Relaxed point defects in CdO2NaLi (P3m1)

Each is one defect in a periodic cell, named by the atoms that it adds and removes. Nearby atoms may have rearranged, and its site needn't be the most stable one. Unless it was free, the lattice is the bulk crystal's, which may come from another functional.

Cd in place of one O atom (Cd19Li18Na18O35, charge -2), loosely relaxed in r2SCAN:
90
Lattice="10.0834 0 0 5.0417 8.7325 0 0 0 12.6129" pbc="T T T"
Cd 8.427 2.904 0.048
Cd 11.654 2.989 0.001
Cd 10.109 5.898 0.047
Cd 6.671 0.075 0.077
Cd 5.106 3.032 0.086
Cd 3.369 5.818 0.1
O 3.392 2.012 1.059
O 8.364 4.892 1.115
O 6.705 7.805 1.118
O 13.418 7.813 1.175
O 6.705 1.991 1.293
O 10.04 2.025 1.313
O 11.748 4.904 1.293
O 10.088 7.825 1.285
O 5.013 4.892 1.38
Na 1.729 1.052 2.143
Na 6.779 3.94 2.337
Na 8.359 6.842 2.324
Na 5.039 6.945 2.33
Na 4.978 1.036 2.418
Na 8.385 0.966 2.401
Na 3.274 3.818 2.401
Na 10.004 4.018 2.451
Na 11.793 6.859 2.479
Li 4.847 4.725 4.27
Li 6.713 2.045 4.429
Li 6.76 5.853 4.418
Li 9.96 7.754 4.444
Li 9.862 1.928 4.505
Li 11.761 4.808 4.547
O 8.623 6.332 4.459
O 6.571 3.954 4.58
O 4.979 6.595 4.555
Li 13.604 7.866 4.633
Cd 6.562 8.482 4.619
O 5.119 0.952 4.735
O 8.258 1.021 4.684
Li 3.516 1.887 4.683
Li 8.428 4.488 4.71
O 3.307 3.785 4.76
O 10.137 3.762 4.792
O 11.817 6.782 4.818
Cd 6.715 0.062 6.245
Cd 5.184 3.071 6.321
Cd 3.433 5.858 6.282
Cd 10.055 5.872 6.258
Cd 11.673 2.847 6.386
Cd 8.689 2.734 6.736
Cd 8.309 8.609 6.731
Cd 6.749 6.283 6.875
Cd 0.232 0.293 7.074
O 3.454 2.005 7.471
O 11.793 4.861 7.488
O 13.497 7.824 7.508
O 6.744 2 7.572
O 8.442 4.876 7.569
O 5.089 4.962 7.638
O 10.162 7.797 7.66
O 9.931 1.996 8.58
Na 11.849 6.797 8.632
O 6.732 7.838 8.643
Na 5.068 1.067 8.703
Na 3.385 3.91 8.66
Na 6.789 3.932 8.732
Na 10.15 4.129 8.835
Na 8.111 0.83 8.909
Na 8.631 6.719 8.923
Na 4.822 6.792 8.929
Na 1.918 1.276 9.032
Li 9.976 2.007 10.5
Li 6.713 7.805 10.531
Li 10.149 7.832 10.749
Li 6.685 2.012 10.843
Li 5.015 4.868 10.762
Li 11.798 4.929 10.807
O 5.065 1.023 11.016
Li 3.419 2.045 11.03
O 3.363 3.961 11.001
Li 8.392 4.876 10.956
O 11.766 6.834 10.973
Li 13.395 7.778 10.99
O 6.682 3.927 11.063
O 10.099 3.992 11.124
O 8.495 6.819 11.147
O 8.316 1.003 11.179
O 1.689 1.088 11.224
O 4.962 6.771 11.175
Cd 10.092 0.106 12.587
Cd 6.657 5.889 12.61
Cd 8.406 8.72 12.568

Cd in place of one O atom (Cd19Li18Na18O35, charge +1, atomic moments summing to 0.5 μB), loosely relaxed in r2SCAN:
90
Lattice="10.0834 0 0 5.0417 8.7325 0 0 0 12.6129" pbc="T T T"
Cd 10.085 5.828 0.006
Cd 8.419 8.72 0.01
Cd 11.763 8.726 0.001
Cd 5.043 2.931 0.059
Cd 3.388 5.804 0.061
Cd 6.702 5.806 0.058
O 3.338 1.937 1.235
O 6.768 1.934 1.232
O 8.432 4.813 1.232
O 11.75 4.815 1.233
O 6.718 7.776 1.238
O 13.465 7.785 1.238
O 5.048 4.842 1.323
O 10.094 7.758 1.308
Cd 9.976 1.996 1.858
Na 5.037 1.024 2.382
Na 6.782 3.849 2.444
Na 3.323 3.854 2.449
Na 5.048 6.832 2.448
Na 8.356 6.766 2.378
Na 11.819 6.757 2.376
Na 7.798 0.605 2.742
Na 2.175 0.681 2.681
Na 10.095 4.572 2.735
Li 10.089 7.759 4.441
Li 10.077 1.949 4.505
Li 5.046 4.852 4.493
Li 3.405 1.998 4.637
Li 6.7 7.691 4.638
O 5.056 0.976 4.704
Li 6.686 2.01 4.653
Li 8.33 4.859 4.651
Li 11.847 4.861 4.654
O 8.413 6.792 4.703
O 11.778 6.796 4.691
Li 13.486 7.683 4.654
O 3.399 3.901 4.844
O 5.053 6.756 4.844
O 8.375 0.95 4.917
O 1.72 0.955 4.897
O 6.699 3.904 4.852
O 10.094 3.936 4.924
Cd 10.087 0.031 6.429
Cd 8.43 2.898 6.444
Cd 11.739 2.895 6.432
Cd 10.085 5.832 6.37
Cd 8.416 8.725 6.353
Cd 11.757 8.726 6.36
Cd 5.04 2.965 6.453
Cd 3.411 5.791 6.46
Cd 6.674 5.793 6.457
O 3.37 1.935 7.594
O 6.708 1.937 7.604
O 8.397 4.861 7.615
O 11.769 4.858 7.607
O 13.438 7.749 7.599
O 6.73 7.753 7.594
O 10.085 7.759 7.555
O 10.084 1.936 7.688
O 5.038 4.85 7.754
Na 5.038 0.945 8.7
Na 1.709 0.953 8.725
Na 8.38 0.952 8.725
Na 10.089 3.902 8.732
Na 8.422 6.809 8.704
Na 11.75 6.801 8.714
Na 3.326 3.855 8.765
Na 6.752 3.862 8.755
Na 5.045 6.837 8.761
Li 3.403 1.914 10.748
Li 6.664 1.912 10.719
Li 10.084 1.929 10.736
Li 5.034 4.852 10.721
Li 8.396 4.912 10.721
Li 11.766 4.891 10.755
Li 6.763 7.735 10.751
Li 13.409 7.736 10.753
Li 10.085 7.76 10.765
O 1.71 0.959 11.037
O 8.372 0.967 11.033
O 10.077 3.898 11.043
O 5.042 0.958 11.064
O 3.364 3.881 11.091
O 6.713 3.891 11.065
O 5.047 6.797 11.088
O 8.417 6.801 11.064
O 11.759 6.795 11.069
Cd 1.747 2.933 12.542
Cd 8.303 2.968 12.477
Cd 5.055 8.656 12.545

Cd in place of one O atom (Cd19Li18Na18O35, charge -1, atomic moments summing to 0.6 μB), loosely relaxed in r2SCAN:
90
Lattice="10.0834 0 0 5.0417 8.7325 0 0 0 12.6129" pbc="T T T"
Cd 8.43 2.892 0.045
Cd 6.663 5.885 0.017
Cd 6.665 0.068 0.078
Cd 5.121 3.024 0.084
Cd 3.364 5.805 0.097
Cd 10.108 5.897 0.06
O 3.392 2.011 1.025
O 8.372 4.883 1.139
O 6.703 7.792 1.139
O 13.419 7.813 1.161
O 6.715 1.973 1.306
O 10.039 2.02 1.319
O 11.738 4.894 1.305
O 10.083 7.813 1.307
O 5.02 4.885 1.388
Na 1.738 1.056 2.1
Na 6.782 3.912 2.344
Na 8.365 6.835 2.348
Na 5.012 6.935 2.33
Na 8.396 0.95 2.417
Na 4.968 1.033 2.398
Na 3.279 3.809 2.377
Na 10.007 3.99 2.447
Na 11.805 6.862 2.47
Li 4.828 4.714 4.286
Li 9.915 1.944 4.446
Li 6.72 2.051 4.426
Li 6.7 5.836 4.362
Li 11.755 4.827 4.517
Li 9.956 7.787 4.469
Cd 6.598 8.487 4.535
Li 3.51 1.91 4.647
O 6.579 3.96 4.599
O 8.484 6.457 4.592
O 4.983 6.603 4.581
Li 13.607 7.883 4.68
O 5.113 0.975 4.753
O 8.307 1.068 4.763
O 3.279 3.796 4.766
Li 8.418 4.561 4.786
O 11.778 6.794 4.82
O 10.128 3.766 4.863
Cd 6.694 0.07 6.272
Cd 5.176 3.049 6.334
Cd 3.423 5.853 6.296
Cd 10.099 5.894 6.299
Cd 11.721 2.925 6.421
Cd 8.623 2.714 6.643
Cd 6.746 6.228 6.831
Cd 8.286 8.652 6.762
Cd 0.272 0.175 7.03
O 3.434 2.033 7.497
O 8.436 4.862 7.497
O 11.799 4.899 7.542
O 13.494 7.825 7.49
O 6.739 1.989 7.598
O 5.084 4.947 7.618
O 10.125 7.809 7.644
O 10.01 1.99 8.362
O 6.752 7.785 8.601
Na 5.065 1.076 8.733
Na 3.392 3.93 8.697
Na 6.791 3.937 8.736
Na 11.833 6.844 8.672
Na 10.127 4.115 8.8
Na 8.181 0.85 8.884
Na 8.637 6.684 8.919
Na 4.818 6.763 8.936
Na 1.929 1.242 9.021
Li 9.999 2.003 10.465
Li 6.718 7.772 10.533
Li 6.698 2.002 10.835
Li 5.024 4.869 10.79
Li 11.787 4.935 10.792
Li 10.137 7.827 10.775
O 5.072 1.015 11.032
O 3.361 3.97 11.02
Li 8.392 4.872 10.973
O 11.76 6.842 10.997
Li 13.4 7.783 11.003
O 8.349 1.018 11.135
Li 3.418 2.041 11.054
O 6.691 3.921 11.07
O 10.092 3.973 11.08
O 8.491 6.811 11.146
O 1.676 1.079 11.197
O 4.976 6.774 11.173
Cd 10.099 0.102 12.581
Cd 11.646 2.991 12.595
Cd 8.401 8.702 12.575

Cd in place of one Na atom (Cd19Li18Na17O36, charge +1), relaxed in r2SCAN:
90
Lattice="10.0834 0 0 5.0417 8.7325 0 0 0 12.6129" pbc="T T T"
Cd 11.762 2.952 0.034
Cd 8.438 8.712 0.034
Cd 15.087 8.711 0.033
Cd 5.053 2.918 0.068
Cd 8.388 2.916 0.068
Cd 6.718 5.807 0.068
Cd 10.088 5.825 0.087
Cd 13.434 5.824 0.088
Cd 11.76 8.723 0.088
O 3.322 1.918 1.334
O 6.718 1.94 1.29
O 10.114 1.919 1.336
O 5.039 4.847 1.291
O 8.394 4.846 1.286
O 11.758 4.842 1.306
O 6.719 7.799 1.337
O 10.072 7.762 1.306
O 13.447 7.763 1.304
Cd 1.678 0.966 2.501
Na 5.05 0.966 2.461
Na 8.389 0.967 2.462
Na 3.361 3.892 2.461
Na 6.72 3.879 2.457
Na 10.076 3.892 2.462
Na 5.031 6.782 2.463
Na 8.408 6.78 2.463
Na 11.762 6.792 2.452
Li 11.763 4.865 4.528
Li 10.094 7.756 4.527
Li 13.432 7.756 4.528
Li 6.721 1.934 4.551
Li 3.393 1.96 4.561
Li 10.049 1.961 4.562
Li 5.035 4.854 4.55
Li 8.407 4.854 4.553
Li 6.722 7.723 4.563
O 1.685 0.975 4.687
O 5.045 0.967 4.816
O 8.407 0.967 4.817
O 3.358 3.889 4.816
O 6.726 3.885 4.812
O 10.094 3.889 4.816
O 5.039 6.8 4.817
O 8.414 6.8 4.817
O 11.768 6.796 4.815
Cd 5.053 2.918 6.403
Cd 8.387 2.917 6.404
Cd 11.762 2.955 6.393
Cd 6.719 5.804 6.404
Cd 10.088 5.825 6.412
Cd 13.437 5.824 6.412
Cd 8.44 8.709 6.393
Cd 11.762 8.724 6.412
Cd 15.084 8.709 6.393
O 3.344 1.931 7.567
O 6.718 1.937 7.626
O 10.091 1.931 7.568
O 5.037 4.849 7.626
O 8.401 4.85 7.625
O 11.76 4.855 7.645
O 6.719 7.772 7.567
O 10.085 7.757 7.646
O 13.437 7.758 7.646
Na 1.677 0.967 8.728
Na 5.028 0.981 8.75
Na 3.363 3.865 8.75
Na 8.411 0.979 8.752
Na 6.721 3.881 8.762
Na 10.079 3.868 8.75
Na 5.053 6.794 8.751
Na 8.388 6.795 8.75
Na 11.763 6.792 8.767
Li 3.354 1.938 10.82
Li 6.72 1.935 10.821
Li 10.088 1.939 10.818
Li 5.036 4.853 10.821
Li 8.405 4.853 10.823
Li 11.763 4.865 10.803
Li 6.722 7.768 10.819
Li 10.094 7.755 10.803
Li 13.432 7.755 10.805
O 1.683 0.974 11.115
O 5.034 0.982 11.118
O 8.417 0.982 11.119
O 3.364 3.873 11.118
O 6.725 3.885 11.104
O 10.087 3.874 11.118
O 5.057 6.801 11.119
O 8.396 6.802 11.118
O 11.768 6.797 11.117

Cd in place of one Li atom (Cd19Li17Na18O36, charge +1), relaxed in r2SCAN:
90
Lattice="10.0834 0 0 5.0417 8.7325 0 0 0 12.6129" pbc="T T T"
Cd 10.081 5.876 0.041
Cd 8.448 8.705 0.042
Cd 11.716 8.705 0.044
Cd 10.082 0.041 0.133
Cd 8.436 2.891 0.132
Cd 11.729 2.89 0.132
Cd 5.04 2.956 0.065
Cd 3.401 5.798 0.065
Cd 6.677 5.797 0.065
O 3.373 1.942 1.236
O 6.706 1.942 1.237
O 8.386 4.862 1.236
O 11.772 4.861 1.234
O 6.721 7.744 1.235
O 13.438 7.746 1.238
O 5.037 4.847 1.37
O 10.08 7.76 1.362
O 10.082 1.941 1.702
Na 1.885 0.848 2.398
Na 8.2 0.853 2.402
Na 5.041 0.998 2.424
Na 3.334 3.866 2.443
Na 6.743 3.866 2.442
Na 10.081 4.124 2.396
Na 5.04 6.816 2.442
Na 8.375 6.78 2.424
Na 11.787 6.778 2.424
Cd 10.091 1.95 4.079
Li 5.038 4.849 4.514
Li 10.084 7.764 4.475
Li 3.416 1.941 4.551
Li 6.669 1.943 4.553
Li 8.367 4.899 4.551
Li 11.793 4.901 4.552
Li 6.743 7.709 4.553
Li 13.421 7.714 4.552
O 1.816 0.892 4.745
O 10.083 4.045 4.741
O 8.283 0.901 4.754
O 5.048 0.971 4.815
O 3.346 3.873 4.825
O 6.739 3.876 4.824
O 5.044 6.809 4.824
O 8.414 6.802 4.817
O 11.765 6.802 4.816
Cd 1.716 2.93 6.423
Cd 5.04 2.915 6.425
Cd 8.367 2.928 6.421
Cd 3.366 5.817 6.426
Cd 6.709 5.814 6.428
Cd 10.079 5.858 6.416
Cd 5.039 8.694 6.421
Cd 8.432 8.711 6.416
Cd 11.728 8.711 6.419
O 10.082 1.94 7.538
O 3.355 1.93 7.618
O 6.723 1.931 7.617
O 5.036 4.846 7.64
O 8.402 4.848 7.617
O 11.753 4.849 7.616
O 6.719 7.764 7.617
O 13.438 7.766 7.619
O 10.078 7.758 7.681
Na 1.677 0.967 8.767
Na 5.04 0.992 8.778
Na 8.405 0.971 8.768
Na 3.351 3.874 8.779
Na 6.725 3.871 8.779
Na 10.08 3.881 8.767
Na 5.036 6.798 8.78
Na 8.38 6.779 8.778
Na 11.781 6.778 8.778
Li 10.084 7.764 10.733
Li 10.084 1.943 10.827
Li 5.04 4.85 10.775
Li 3.351 1.955 10.879
Li 6.731 1.954 10.88
Li 8.392 4.837 10.879
Li 11.771 4.836 10.88
Li 6.704 7.762 10.88
Li 13.461 7.763 10.879
O 5.046 0.96 11.101
O 3.376 3.891 11.104
O 6.714 3.891 11.105
O 5.045 6.782 11.106
O 8.421 6.805 11.1
O 11.755 6.805 11.101
O 1.648 0.996 11.159
O 8.445 0.997 11.16
O 10.087 3.844 11.159
